Relaxed surfaces of BiSc6S4 (Cmcm)

Miller indices refer to the conventional cell with roughly a = 3.8 Å, b = 12.2 Å, c = 18.9 Å. A slab's termination, or an adsorbate's site, needn't be the most stable one. Unless it was free, the lattice is the bulk crystal's, which may come from another functional.

A (130) slab (6 Bi, 24 S and 36 Sc atoms), relaxed in RPBE with the first 26 atoms held:
66
Lattice="8.4205 0 0 0 19.0281 0 0 0 23.3248" pbc="T T F"
Sc 7.074 14.271 10.087
Bi 7.249 4.757 10.252
Bi 1.655 14.271 10.27
Sc 1.83 4.757 10.436
Sc 4.771 2.99 10.562
Sc 4.771 6.524 10.562
S 2.292 2.316 10.872
S 2.292 7.198 10.872
Sc 8.22 1.567 11.169
Sc 8.22 7.947 11.169
S 5.677 0.784 11.418
S 5.677 8.73 11.418
Sc 3.129 0 11.662
Sc 3.129 9.514 11.662
S 0.581 10.298 11.907
S 0.581 18.244 11.907
Sc 6.459 11.081 12.156
Sc 6.459 17.461 12.156
S 3.966 11.83 12.453
S 3.966 16.712 12.453
Sc 1.488 12.505 12.763
Sc 1.488 16.038 12.763
Sc 4.429 14.271 12.889
Bi 4.604 4.757 13.054
Bi 7.43 14.271 13.073
Sc 7.605 4.757 13.238
Bi 1.401 4.757 7.156
S 4.854 2.266 7.92
Sc 7.34 3.052 7.907
Sc 4.267 4.757 7.863
Sc 7.34 6.462 7.907
S 4.854 7.248 7.92
S 8.261 0.758 8.497
Sc 2.347 1.649 8.517
Sc 2.347 7.865 8.517
S 8.261 8.756 8.497
Sc 5.74 0.082 9.046
Sc 5.74 9.432 9.046
S 3.152 10.326 8.985
S 3.152 18.216 8.985
Sc 0.639 10.979 9.545
S 6.574 11.875 9.456
S 6.574 16.667 9.456
Sc 0.639 17.563 9.545
Sc 4.12 12.461 10.025
Sc 4.12 16.081 10.025
Sc 2.138 2.947 13.299
Sc 2.138 6.567 13.299
Sc 5.619 1.465 13.78
Sc 5.619 8.049 13.78
S 8.105 2.361 13.869
S 8.105 7.153 13.869
S 3.107 0.812 14.34
S 3.107 8.702 14.34
Sc 0.519 9.596 14.279
Sc 0.519 18.946 14.279
S 6.418 10.272 14.828
Sc 3.912 11.163 14.808
Sc 3.912 17.379 14.808
S 6.418 18.27 14.828
S 1.404 11.78 15.405
Sc 7.339 12.566 15.418
Sc 7.339 15.976 15.418
S 1.404 16.762 15.405
Sc 1.992 14.271 15.462
Bi 4.857 14.271 16.168

A (130) slab (6 Bi, 24 S and 36 Sc atoms), relaxed in RPBE with the first 40 atoms held:
66
Lattice="8.4205 0 0 0 19.0281 0 0 0 23.3248" pbc="T T F"
Bi 1.401 4.757 5.906
Sc 4.267 4.757 6.613
S 4.854 2.266 6.67
Sc 7.34 3.052 6.657
Sc 7.34 6.462 6.657
S 4.854 7.248 6.67
S 8.261 0.758 7.247
S 8.261 8.756 7.247
Sc 2.347 1.649 7.267
Sc 2.347 7.865 7.267
S 3.152 10.326 7.735
S 3.152 18.216 7.735
Sc 5.74 0.082 7.796
Sc 5.74 9.432 7.796
S 6.574 11.875 8.206
S 6.574 16.667 8.206
Sc 0.639 10.979 8.295
Sc 0.639 17.563 8.295
Sc 4.12 12.461 8.775
Sc 7.074 14.271 8.837
Sc 4.12 16.081 8.775
Bi 7.249 4.757 9.002
Bi 1.655 14.271 9.02
Sc 1.83 4.757 9.186
Sc 4.771 2.99 9.312
Sc 4.771 6.524 9.312
S 2.292 2.316 9.622
S 2.292 7.198 9.622
Sc 8.22 1.567 9.919
Sc 8.22 7.947 9.919
S 5.677 0.784 10.168
S 5.677 8.73 10.168
Sc 3.129 0 10.412
Sc 3.129 9.514 10.412
S 0.581 10.298 10.657
S 0.581 18.244 10.657
Sc 6.459 11.081 10.906
Sc 6.459 17.461 10.906
S 3.966 11.83 11.203
S 3.966 16.712 11.203
Sc 1.492 12.522 11.573
Sc 1.492 16.02 11.573
Bi 7.352 14.271 11.696
Sc 7.664 4.757 11.898
Sc 4.344 14.271 11.907
Sc 2.179 2.958 12.046
Sc 2.179 6.556 12.046
Bi 4.637 4.757 12.248
Sc 5.635 1.491 12.535
Sc 5.635 8.023 12.535
S 8.138 2.361 12.596
S 8.138 7.153 12.596
Sc 0.531 9.602 13.031
Sc 0.531 18.941 13.031
S 3.112 0.8 13.083
S 3.112 8.714 13.083
S 6.418 10.266 13.575
Sc 3.906 11.166 13.569
Sc 3.906 17.377 13.569
S 6.418 18.276 13.575
Sc 7.343 12.584 14.092
Sc 7.343 15.958 14.092
S 1.396 11.78 14.193
S 1.396 16.762 14.193
Sc 2.03 14.271 14.275
Bi 4.902 14.271 15.04

A (130) slab with H added as an adsorbate (6 Bi, 1 H, 24 S and 36 Sc atoms), relaxed in RPBE with the first 40 atoms held:
67
Lattice="8.4205 0 0 0 19.0281 0 0 0 23.3248" pbc="T T F"
Bi 1.401 4.757 5.906
Sc 4.267 4.757 6.613
S 4.854 2.266 6.67
Sc 7.34 3.052 6.657
Sc 7.34 6.462 6.657
S 4.854 7.248 6.67
S 8.261 0.758 7.247
S 8.261 8.756 7.247
Sc 2.347 1.649 7.267
Sc 2.347 7.865 7.267
S 3.152 10.326 7.735
S 3.152 18.216 7.735
Sc 5.74 0.082 7.796
Sc 5.74 9.432 7.796
S 6.574 11.875 8.206
S 6.574 16.667 8.206
Sc 0.639 10.979 8.295
Sc 0.639 17.563 8.295
Sc 4.12 12.461 8.775
Sc 7.074 14.271 8.837
Sc 4.12 16.081 8.775
Bi 7.249 4.757 9.002
Bi 1.655 14.271 9.02
Sc 1.83 4.757 9.186
Sc 4.771 2.99 9.312
Sc 4.771 6.524 9.312
S 2.292 2.316 9.622
S 2.292 7.198 9.622
Sc 8.22 1.567 9.919
Sc 8.22 7.947 9.919
S 5.677 0.784 10.168
S 5.677 8.73 10.168
Sc 3.129 0 10.412
Sc 3.129 9.514 10.412
S 0.581 10.298 10.657
S 0.581 18.244 10.657
Sc 6.459 11.081 10.906
Sc 6.459 17.461 10.906
S 3.966 11.83 11.203
S 3.966 16.712 11.203
Sc 1.486 12.525 11.58
Sc 1.486 16.017 11.58
Bi 7.338 14.271 11.679
Sc 7.663 4.757 11.898
Sc 4.328 14.271 11.89
Sc 2.182 2.956 12.048
Sc 2.182 6.558 12.048
Bi 4.637 4.757 12.249
Sc 5.632 1.474 12.541
Sc 5.632 8.04 12.541
S 8.137 2.363 12.592
S 8.137 7.151 12.592
Sc 0.526 9.595 13.022
Sc 0.526 18.947 13.022
S 3.115 0.793 13.084
S 3.115 8.721 13.084
S 6.423 10.267 13.583
Sc 3.933 11.196 13.576
Sc 3.933 17.346 13.576
S 6.423 18.275 13.583
Sc 7.368 12.606 14.082
Sc 7.368 15.937 14.082
S 1.412 11.755 14.182
S 1.412 16.787 14.182
Sc 1.985 14.271 14.259
H 8.356 14.271 14.893
Bi 4.86 14.271 15.011

A (130) slab with H added as an adsorbate (6 Bi, 1 H, 24 S and 36 Sc atoms), relaxed in RPBE with the first 40 atoms held:
67
Lattice="8.4205 0 0 0 19.0281 0 0 0 23.3248" pbc="T T F"
Bi 1.401 4.757 5.906
Sc 4.267 4.757 6.613
S 4.854 2.266 6.67
Sc 7.34 3.052 6.657
Sc 7.34 6.462 6.657
S 4.854 7.248 6.67
S 8.261 0.758 7.247
S 8.261 8.756 7.247
Sc 2.347 1.649 7.267
Sc 2.347 7.865 7.267
S 3.152 10.326 7.735
S 3.152 18.216 7.735
Sc 5.74 0.082 7.796
Sc 5.74 9.432 7.796
S 6.574 11.875 8.206
S 6.574 16.667 8.206
Sc 0.639 10.979 8.295
Sc 0.639 17.563 8.295
Sc 4.12 12.461 8.775
Sc 7.074 14.271 8.837
Sc 4.12 16.081 8.775
Bi 7.249 4.757 9.002
Bi 1.655 14.271 9.02
Sc 1.83 4.757 9.186
Sc 4.771 2.99 9.312
Sc 4.771 6.524 9.312
S 2.292 2.316 9.622
S 2.292 7.198 9.622
Sc 8.22 1.567 9.919
Sc 8.22 7.947 9.919
S 5.677 0.784 10.168
S 5.677 8.73 10.168
Sc 3.129 0 10.412
Sc 3.129 9.514 10.412
S 0.581 10.298 10.657
S 0.581 18.244 10.657
Sc 6.459 11.081 10.906
Sc 6.459 17.461 10.906
S 3.966 11.83 11.203
S 3.966 16.712 11.203
Sc 1.495 12.523 11.577
Sc 1.495 16.019 11.577
Bi 7.35 14.271 11.695
Sc 7.774 4.757 11.916
Sc 4.343 14.271 11.922
Sc 2.137 3.009 12.069
Sc 2.133 6.502 12.07
Bi 4.668 4.756 12.164
Sc 5.598 1.487 12.53
Sc 5.6 8.028 12.53
S 8.092 2.31 12.578
S 8.093 7.203 12.577
H 1.274 4.755 12.774
Sc 0.526 9.614 13.029
Sc 0.525 18.927 13.029
S 3.088 0.821 13.094
S 3.089 8.693 13.093
S 6.401 10.271 13.572
Sc 3.89 11.156 13.567
Sc 3.888 17.386 13.567
S 6.4 18.271 13.571
Sc 7.335 12.581 14.092
Sc 7.334 15.96 14.091
S 1.389 11.784 14.203
S 1.388 16.757 14.203
Sc 2.03 14.271 14.28
Bi 4.9 14.269 15.048

A (130) slab with OH added as an adsorbate (6 Bi, 1 H, 1 O, 24 S and 36 Sc atoms), relaxed in RPBE with the first 40 atoms held:
68
Lattice="8.4205 0 0 0 19.0281 0 0 0 23.3248" pbc="T T F"
Bi 1.401 4.757 5.906
Sc 4.267 4.757 6.613
S 4.854 2.266 6.67
Sc 7.34 3.052 6.657
Sc 7.34 6.462 6.657
S 4.854 7.248 6.67
S 8.261 0.758 7.247
S 8.261 8.756 7.247
Sc 2.347 1.649 7.267
Sc 2.347 7.865 7.267
S 3.152 10.326 7.735
S 3.152 18.216 7.735
Sc 5.74 0.082 7.796
Sc 5.74 9.432 7.796
S 6.574 11.875 8.206
S 6.574 16.667 8.206
Sc 0.639 10.979 8.295
Sc 0.639 17.563 8.295
Sc 4.12 12.461 8.775
Sc 7.074 14.271 8.837
Sc 4.12 16.081 8.775
Bi 7.249 4.757 9.002
Bi 1.655 14.271 9.02
Sc 1.83 4.757 9.186
Sc 4.771 2.99 9.312
Sc 4.771 6.524 9.312
S 2.292 2.316 9.622
S 2.292 7.198 9.622
Sc 8.22 1.567 9.919
Sc 8.22 7.947 9.919
S 5.677 0.784 10.168
S 5.677 8.73 10.168
Sc 3.129 0 10.412
Sc 3.129 9.514 10.412
S 0.581 10.298 10.657
S 0.581 18.244 10.657
Sc 6.459 11.081 10.906
Sc 6.459 17.461 10.906
S 3.966 11.83 11.203
S 3.966 16.712 11.203
Sc 1.483 12.527 11.587
Sc 1.483 16.015 11.586
Bi 7.336 14.271 11.688
Sc 7.666 4.757 11.895
Sc 4.331 14.271 11.892
Sc 2.19 2.966 12.044
Sc 2.192 6.548 12.044
Bi 4.648 4.755 12.255
Sc 5.643 1.49 12.537
Sc 5.644 8.023 12.537
S 8.145 2.373 12.591
S 8.147 7.141 12.591
Sc 0.541 9.572 13.012
Sc 0.541 18.97 13.012
S 3.128 0.808 13.078
S 3.129 8.707 13.078
S 6.441 10.254 13.59
Sc 3.948 11.174 13.565
Sc 3.947 17.37 13.564
S 6.441 18.288 13.589
Sc 7.364 12.601 14.084
Sc 7.362 15.94 14.087
S 1.438 11.72 14.165
S 1.437 16.821 14.164
Sc 1.987 14.271 14.292
Bi 4.822 14.263 15.022
O 8.351 14.269 15.246
H 8.176 14.269 16.201

A (130) slab with OH added as an adsorbate (6 Bi, 1 H, 1 O, 24 S and 36 Sc atoms), relaxed in RPBE with the first 40 atoms held:
68
Lattice="8.4205 0 0 0 19.0281 0 0 0 23.3248" pbc="T T F"
Bi 1.401 4.757 5.906
Sc 4.267 4.757 6.613
S 4.854 2.266 6.67
Sc 7.34 3.052 6.657
Sc 7.34 6.462 6.657
S 4.854 7.248 6.67
S 8.261 0.758 7.247
S 8.261 8.756 7.247
Sc 2.347 1.649 7.267
Sc 2.347 7.865 7.267
S 3.152 10.326 7.735
S 3.152 18.216 7.735
Sc 5.74 0.082 7.796
Sc 5.74 9.432 7.796
S 6.574 11.875 8.206
S 6.574 16.667 8.206
Sc 0.639 10.979 8.295
Sc 0.639 17.563 8.295
Sc 4.12 12.461 8.775
Sc 7.074 14.271 8.837
Sc 4.12 16.081 8.775
Bi 7.249 4.757 9.002
Bi 1.655 14.271 9.02
Sc 1.83 4.757 9.186
Sc 4.771 2.99 9.312
Sc 4.771 6.524 9.312
S 2.292 2.316 9.622
S 2.292 7.198 9.622
Sc 8.22 1.567 9.919
Sc 8.22 7.947 9.919
S 5.677 0.784 10.168
S 5.677 8.73 10.168
Sc 3.129 0 10.412
Sc 3.129 9.514 10.412
S 0.581 10.298 10.657
S 0.581 18.244 10.657
Sc 6.459 11.081 10.906
Sc 6.459 17.461 10.906
S 3.966 11.83 11.203
S 3.966 16.712 11.203
Sc 1.493 12.523 11.58
Sc 1.493 16.019 11.58
Bi 7.347 14.271 11.693
Sc 7.824 4.757 11.942
Sc 4.34 14.271 11.918
Sc 2.158 3.029 12.091
Sc 2.158 6.484 12.091
Bi 4.742 4.757 12.162
Sc 5.583 1.469 12.529
Sc 5.583 8.045 12.53
S 8.073 2.271 12.553
S 8.073 7.243 12.554
Sc 0.521 9.635 13.029
Sc 0.521 18.907 13.029
S 3.077 0.816 13.096
S 3.077 8.698 13.096
O 1.32 4.757 13.196
S 6.391 10.284 13.575
Sc 3.884 11.172 13.57
Sc 3.884 17.37 13.571
S 6.391 18.259 13.575
Sc 7.333 12.59 14.095
Sc 7.332 15.952 14.094
H 1.221 4.759 14.164
S 1.386 11.792 14.212
S 1.386 16.75 14.212
Sc 2.038 14.271 14.285
Bi 4.902 14.271 15.055

A (130) slab with N added as an adsorbate (6 Bi, 1 N, 24 S and 36 Sc atoms), relaxed in RPBE with the first 40 atoms held:
67
Lattice="8.4205 0 0 0 19.0281 0 0 0 23.3248" pbc="T T F"
Bi 1.401 4.757 5.906
Sc 4.267 4.757 6.613
S 4.854 2.266 6.67
Sc 7.34 3.052 6.657
Sc 7.34 6.462 6.657
S 4.854 7.248 6.67
S 8.261 0.758 7.247
S 8.261 8.756 7.247
Sc 2.347 1.649 7.267
Sc 2.347 7.865 7.267
S 3.152 10.326 7.735
S 3.152 18.216 7.735
Sc 5.74 0.082 7.796
Sc 5.74 9.432 7.796
S 6.574 11.875 8.206
S 6.574 16.667 8.206
Sc 0.639 10.979 8.295
Sc 0.639 17.563 8.295
Sc 4.12 12.461 8.775
Sc 7.074 14.271 8.837
Sc 4.12 16.081 8.775
Bi 7.249 4.757 9.002
Bi 1.655 14.271 9.02
Sc 1.83 4.757 9.186
Sc 4.771 2.99 9.312
Sc 4.771 6.524 9.312
S 2.292 2.316 9.622
S 2.292 7.198 9.622
Sc 8.22 1.567 9.919
Sc 8.22 7.947 9.919
S 5.677 0.784 10.168
S 5.677 8.73 10.168
Sc 3.129 0 10.412
Sc 3.129 9.514 10.412
S 0.581 10.298 10.657
S 0.581 18.244 10.657
Sc 6.459 11.081 10.906
Sc 6.459 17.461 10.906
S 3.966 11.83 11.203
S 3.966 16.712 11.203
N 1.387 4.757 11.421
Sc 1.494 12.525 11.575
Sc 1.494 16.017 11.575
Bi 7.35 14.271 11.69
Sc 7.838 4.757 11.859
Sc 4.347 14.271 11.911
Sc 2.23 3.018 12.004
Sc 2.23 6.496 12.004
Bi 4.772 4.757 12.315
Sc 5.633 1.475 12.537
Sc 5.633 8.039 12.537
S 8.146 2.314 12.629
S 8.146 7.2 12.629
Sc 0.556 9.645 13.035
Sc 0.556 18.897 13.035
S 3.124 0.778 13.104
S 3.124 8.736 13.104
S 6.429 10.281 13.564
Sc 3.922 11.185 13.574
Sc 3.922 17.357 13.574
S 6.429 18.261 13.564
Sc 7.348 12.596 14.093
Sc 7.348 15.946 14.093
S 1.406 11.799 14.199
S 1.406 16.743 14.199
Sc 2.047 14.271 14.289
Bi 4.912 14.271 15.046

A (130) slab with N added as an adsorbate (6 Bi, 1 N, 24 S and 36 Sc atoms), relaxed in RPBE with the first 40 atoms held:
67
Lattice="8.4205 0 0 0 19.0281 0 0 0 23.3248" pbc="T T F"
Bi 1.401 4.757 5.906
Sc 4.267 4.757 6.613
S 4.854 2.266 6.67
Sc 7.34 3.052 6.657
Sc 7.34 6.462 6.657
S 4.854 7.248 6.67
S 8.261 0.758 7.247
S 8.261 8.756 7.247
Sc 2.347 1.649 7.267
Sc 2.347 7.865 7.267
S 3.152 10.326 7.735
S 3.152 18.216 7.735
Sc 5.74 0.082 7.796
Sc 5.74 9.432 7.796
S 6.574 11.875 8.206
S 6.574 16.667 8.206
Sc 0.639 10.979 8.295
Sc 0.639 17.563 8.295
Sc 4.12 12.461 8.775
Sc 7.074 14.271 8.837
Sc 4.12 16.081 8.775
Bi 7.249 4.757 9.002
Bi 1.655 14.271 9.02
Sc 1.83 4.757 9.186
Sc 4.771 2.99 9.312
Sc 4.771 6.524 9.312
S 2.292 2.316 9.622
S 2.292 7.198 9.622
Sc 8.22 1.567 9.919
Sc 8.22 7.947 9.919
S 5.677 0.784 10.168
S 5.677 8.73 10.168
Sc 3.129 0 10.412
Sc 3.129 9.514 10.412
S 0.581 10.298 10.657
S 0.581 18.244 10.657
Sc 6.459 11.081 10.906
Sc 6.459 17.461 10.906
S 3.966 11.83 11.203
S 3.966 16.712 11.203
Sc 1.501 12.517 11.544
Sc 1.501 16.025 11.544
Sc 4.364 14.271 11.831
Bi 7.372 14.272 11.752
Sc 7.657 4.757 11.891
Sc 2.195 2.974 12.041
Sc 2.196 6.54 12.041
Bi 4.651 4.757 12.263
Sc 5.649 1.51 12.527
Sc 5.65 8.004 12.527
S 8.148 2.384 12.586
S 8.148 7.13 12.586
Sc 0.541 9.541 12.995
Sc 0.541 19.001 12.995
S 3.137 0.82 13.062
S 3.137 8.694 13.062
S 6.453 10.272 13.575
Sc 3.956 11.137 13.551
Sc 3.956 17.406 13.551
S 6.453 18.271 13.576
S 1.461 11.684 14.108
S 1.461 16.858 14.108
Sc 7.42 12.699 14.334
Sc 7.42 15.843 14.336
Sc 1.809 14.271 14.411
Bi 4.73 14.271 14.968
N 8.323 14.271 15.102

A (012) slab (6 Bi, 24 S and 36 Sc atoms), relaxed in r2SCAN+rVV10:
66
Lattice="3.7965 0 0 0 30.5368 0 0 0 27.5078" pbc="T T F"
Sc 0 23.181 7.515
Sc 1.898 20.48 7.553
S 1.898 18.093 8.439
Sc 0 27.433 8.529
S 1.898 29.134 8.588
Bi 1.898 25.088 8.775
S 0 21.24 9.001
S 1.898 2.014 9.525
Sc 0 0.121 9.625
Sc 1.898 15.985 9.882
Sc 0 18.966 10.055
Sc 0 3.671 10.25
S 1.898 5.51 10.397
Sc 1.898 22.158 10.461
Bi 1.898 12.949 11.028
Sc 1.898 28.145 11.02
Sc 0 7.186 11.115
S 1.898 8.982 11.078
Sc 0 25.254 11.116
S 0 16.753 11.232
Sc 0 10.693 11.545
S 1.898 19.88 11.71
Sc 1.898 1.563 12.083
S 0 22.962 12.143
Sc 0 14.632 12.529
Bi 0 29.831 12.537
S 1.898 26.134 12.594
S 0 3.226 12.651
Sc 1.898 17.556 12.685
Sc 1.898 4.927 13.063
Sc 0 20.707 13.346
S 0 6.725 13.521
Sc 1.898 8.55 13.754
Sc 1.898 23.818 13.754
S 0 10.375 13.987
Sc 0 26.93 14.162
Sc 1.898 12.173 14.445
Sc 1.898 30.08 14.823
S 0 13.874 14.857
S 1.898 21.503 14.914
Sc 0 2.468 14.979
Bi 0 17.806 14.97
Sc 1.898 15.537 15.425
S 0 24.674 15.365
S 1.898 27.756 15.798
Sc 0 6.407 15.963
S 0 0.347 16.276
S 1.898 8.118 16.43
Sc 0 9.914 16.393
Sc 0 22.383 16.392
Bi 1.898 4.151 16.48
Sc 1.898 19.492 16.487
Sc 1.898 25.479 17.047
S 1.898 11.59 17.11
Sc 0 13.429 17.258
Sc 0 28.671 17.453
Sc 1.898 1.115 17.626
Sc 0 16.979 17.883
S 1.898 15.086 17.983
S 0 26.397 18.507
Bi 1.898 22.548 18.733
S 1.898 18.503 18.92
Sc 0 20.204 18.979
S 1.898 29.544 19.069
Sc 0 24.456 19.993
Sc 1.898 27.157 19.955

A (136) slab (10 Bi, 40 S and 60 Sc atoms), relaxed in r2SCAN+rVV10 with the first 52 atoms held:
110
Lattice="8.2944 0 0 -0.9494 24.9982 0 0 0 27.5417" pbc="T T F"
Sc 4.376 6.052 11.585
S 1.299 2.719 11.73
Bi 7.316 5.942 11.709
Sc 5.688 12.197 11.703
Bi 4.06 18.452 11.697
S 1.782 21.675 11.676
Sc 5.213 24.696 11.703
Sc 7 18.342 11.821
S -0.097 12.934 12.033
S 3.653 0.116 12.394
Sc 7.15 3.023 12.404
Sc 2.4 13.688 12.362
Sc -0.681 22.032 12.372
Sc 1.463 7.438 12.624
S 4.863 14.422 12.631
S 3.906 8.144 12.843
Sc 7.306 15.128 12.85
Sc 1.156 0.534 13.102
Sc 6.369 8.878 13.112
Sc 1.619 19.543 13.07
S 5.116 22.45 13.08
S 0.572 9.632 13.441
Sc 1.769 4.224 13.653
S 7.47 19.847 13.744
S 6.987 0.891 13.798
Bi 4.71 4.114 13.777
Sc 3.081 10.369 13.771
Bi 1.453 16.624 13.765
Sc 2.607 22.868 13.771
Sc 4.393 16.514 13.889
S 5.591 11.106 14.101
Sc -0.207 11.859 14.43
Sc 5.006 20.203 14.439
Sc 4.544 1.195 14.472
S 0.097 23.285 14.462
Sc 7.15 5.609 14.691
S 2.256 12.593 14.698
S 1.299 6.316 14.911
Sc 4.7 13.299 14.918
Sc 7.306 17.714 15.138
S 2.51 20.621 15.147
Sc 3.763 7.049 15.179
Sc 5.895 23.704 15.17
S 6.259 7.803 15.508
Sc 7.457 2.395 15.72
Bi 2.103 2.285 15.844
Sc 0.475 8.54 15.838
Bi 7.141 14.795 15.832
S 4.863 18.018 15.812
Sc 0 21.039 15.838
S 3.431 24.06 15.865
Sc 1.787 14.685 15.957
Bi 4.466 9.848 7.458
S 6.408 6.216 7.627
Sc 1.6 9.797 7.83
S 0.352 3.495 8.307
Sc 4.166 6.778 8.356
S 0.846 12.002 8.493
Sc 6.745 11.165 8.633
Sc 3.32 12.455 9.173
S 5.772 13.373 9.242
Sc 6.436 4.286 9.307
Sc 7.006 7.871 9.377
S 3.87 4.506 9.541
Bi 1.697 7.694 9.712
Sc 0.283 1.548 9.819
Sc 0.017 14.007 9.806
S 2.516 14.82 9.854
Sc 1.414 4.725 10.193
S 6.14 1.86 10.285
Sc 4.977 15.482 10.445
S 7.441 16.318 10.418
Sc 4.101 9.321 10.48
Sc 1.847 23.864 10.523
S 6.563 9.943 10.811
Sc 0.75 10.736 10.937
Sc 1.592 16.874 10.892
S -0.648 24.181 10.885
Sc 4.185 21.358 11.108
Sc 3.832 2.52 11.258
S 3.197 11.451 11.454
S 2.966 9.286 16.088
Sc 2.33 18.217 16.283
Sc 1.028 24.377 16.434
Sc 4.571 3.863 16.65
Sc 5.412 10.001 16.605
S -0.401 10.794 16.73
S 5.861 21.554 16.656
Sc 3.366 21.871 17.018
S 7.016 4.419 17.124
Sc 1.185 5.255 17.097
Sc 2.062 11.416 17.062
Sc 4.748 16.012 17.349
S 0.022 18.878 17.256
S 3.646 5.917 17.688
Sc 6.145 6.73 17.736
Sc 5.879 19.19 17.723
Bi 4.465 13.043 17.83
S 2.293 16.231 18
Sc 7.451 12.866 18.164
Sc -0.273 16.451 18.235
S 0.391 7.364 18.3
Sc 2.842 8.282 18.369
Sc 7.712 9.572 18.908
S 5.317 8.736 19.049
Sc 1.996 13.96 19.186
S 5.811 17.242 19.235
Sc 4.562 10.94 19.712
S -0.245 14.521 19.915
Bi 1.697 10.889 20.084

A (025) slab (8 Bi, 32 S and 48 Sc atoms), relaxed in r2SCAN+rVV10 with the first 35 atoms held:
88
Lattice="3.7965 0 0 1.8982 35.4936 0 0 0 27.5051" pbc="T T F"
S 1.898 20.069 11.577
Sc 3.796 21.808 11.8
S 1.898 2.956 11.97
Bi 1.898 16.141 11.963
S 1.898 23.615 12.002
S 3.796 6.126 12.162
Sc 3.796 25.431 12.222
S 1.898 9.243 12.283
S 1.898 27.247 12.443
S 3.796 12.413 12.474
Bi 1.898 34.722 12.481
Sc 3.796 29.055 12.644
S 1.898 30.794 12.868
Sc 3.796 32.482 13.122
Sc 3.796 3.933 13.371
Sc 1.898 1.141 13.669
Sc 1.898 7.108 13.692
Sc 3.796 10.246 13.813
Sc 1.898 13.384 13.934
Sc 1.898 19.351 13.957
Sc 3.796 16.559 14.255
Sc 1.898 23.504 14.504
S 3.796 25.192 14.758
Sc 1.898 26.931 14.982
Bi 3.796 21.264 15.145
S 3.796 8.079 15.152
S 3.796 28.738 15.183
S 1.898 11.249 15.343
Sc 1.898 30.554 15.404
S 3.796 14.366 15.464
S 3.796 32.37 15.624
Bi 1.898 4.351 15.663
S 1.898 17.536 15.655
Sc 1.898 34.178 15.825
S 1.898 0.423 16.049
Sc 1.898 9.058 7.642
Sc 3.796 0.202 7.686
Sc 1.898 3.008 7.73
Sc 3.796 6.344 7.874
S 3.796 14.998 8.143
Sc 1.898 13.316 8.266
S 3.796 18.488 8.645
S 1.898 33.38 8.703
Bi 3.796 11.028 8.767
Sc 1.898 16.631 8.98
S 1.898 0.958 9.12
S 3.796 4.107 9.07
Sc 1.898 20.209 9.14
S 3.796 22.065 9.077
S 1.898 7.252 9.29
S 3.796 25.598 9.507
Bi 3.796 29.48 9.48
Sc 1.898 23.808 9.587
Sc 1.898 27.326 9.95
Sc 3.796 34.218 10.183
Sc 1.898 31.467 10.4
Sc 3.796 1.944 10.525
Sc 1.898 5.11 10.599
Sc 3.796 8.287 10.694
Sc 3.796 14.267 10.68
Sc 1.898 11.428 11.068
Sc 3.796 18.341 11.251
Sc 3.796 2.149 16.369
Sc 1.898 9.063 16.553
Sc 3.796 6.232 16.948
Sc 3.796 12.199 16.927
Sc 1.898 15.369 17.009
Sc 3.796 18.544 17.104
Sc 3.796 24.562 17.216
Sc 1.898 21.728 17.612
Sc 3.796 28.676 17.674
Sc 3.796 32.189 18.041
Bi 1.898 26.537 18.146
S 1.898 30.403 18.119
S 1.898 13.225 18.351
Sc 1.898 0.285 18.485
S 3.796 16.373 18.452
Sc 1.898 3.867 18.645
S 1.898 19.433 18.638
S 1.898 33.926 18.551
S 3.796 22.722 18.834
Bi 3.796 9.473 18.856
S 3.796 2.009 18.976
Sc 1.898 7.181 19.359
S 3.796 5.497 19.481
Sc 3.796 14.216 19.751
Sc 1.898 17.228 19.803
Sc 1.898 11.43 20.008

A (132) slab (8 Bi, 32 S and 48 Sc atoms), relaxed in r2SCAN+rVV10:
88
Lattice="8.2944 0 0 -3.0812 19.5218 0 0 0 26.5903" pbc="T T F"
S 2.177 5.46 7.921
Sc 4.623 4.745 8.051
Bi 4.295 1.964 8.542
Sc -0.276 5.983 8.641
S 5.555 6.906 8.806
S 7.743 0.063 9.034
Bi 1.782 12.465 9.105
S -1.864 14.872 9.118
Sc 1.866 0.657 9.346
S 3.041 16.399 9.259
S -0.236 17.91 9.259
Sc 7.079 2.545 9.474
Sc 3.047 7.259 9.53
Sc -1.12 12.546 9.459
Sc 2.223 18.822 9.477
Sc 4.066 14.154 9.581
Sc 0.599 15.497 9.576
Sc 5.546 17.23 9.567
S 0.514 8.106 9.743
Sc 2.185 4.007 10.093
Sc 6.334 8.779 10.363
S -0.305 4.594 10.63
S 3.845 9.395 10.622
Sc 5.486 5.327 11.08
Sc 1.441 10.008 11.098
S 2.962 5.911 11.605
Sc 4.406 11.615 11.565
Sc 7.736 0.104 11.682
Sc 4.901 1.857 11.744
Sc -1.909 14.756 11.874
Sc 3.021 16.452 11.944
Sc -0.271 18.091 11.919
Sc 0.484 6.603 11.974
Bi -0.964 11.424 12.022
S 2.203 18.886 11.979
Bi 2.004 1.734 12.11
Sc 1.412 13.259 12.068
S 3.869 14.025 12.086
S 0.55 15.641 12.062
S 5.537 17.238 12.078
S 6.264 7.325 12.421
Sc 7.763 3.322 12.724
Sc 3.764 8.01 12.882
S 5.32 3.844 13.268
S 1.318 8.653 13.322
Sc 2.873 4.487 13.708
Sc -1.126 9.174 13.866
S 0.374 5.172 14.169
Bi 4.633 10.763 14.48
S -1.981 14.78 14.512
S 3.006 16.377 14.528
S -0.313 17.994 14.504
Sc 2.144 18.76 14.522
Bi 7.601 1.073 14.568
Sc 6.153 5.894 14.617
S 1.353 13.132 14.611
Sc 0.535 15.566 14.647
Sc 3.827 13.928 14.671
Sc 5.465 17.263 14.717
Sc 1.736 10.639 14.846
Sc -1.099 12.392 14.908
Sc 2.231 0.882 15.026
S 3.676 6.586 14.986
Sc 5.196 2.488 15.492
Sc 1.152 7.17 15.51
S 2.792 3.102 15.968
S 6.942 7.903 15.96
Sc 0.304 3.718 16.227
Sc 4.452 8.49 16.497
S 6.124 4.391 16.848
Sc -1.99 14.788 17.023
Sc 2.957 16.522 17.014
Sc -0.51 17.865 17.009
Sc 3.59 5.238 17.061
Sc -0.442 9.951 17.117
Sc 1.333 13.196 17.114
Sc 4.676 19.472 17.131
Sc 4.771 11.839 17.244
S 3.792 14.108 17.331
S 0.515 15.62 17.331
Bi 4.855 0.032 17.485
S 5.42 17.147 17.473
S -1.106 12.433 17.556
S 1.082 5.591 17.784
Sc 6.913 6.514 17.949
Bi 2.342 10.533 18.049
Sc 2.014 7.752 18.539
S 4.46 7.036 18.669
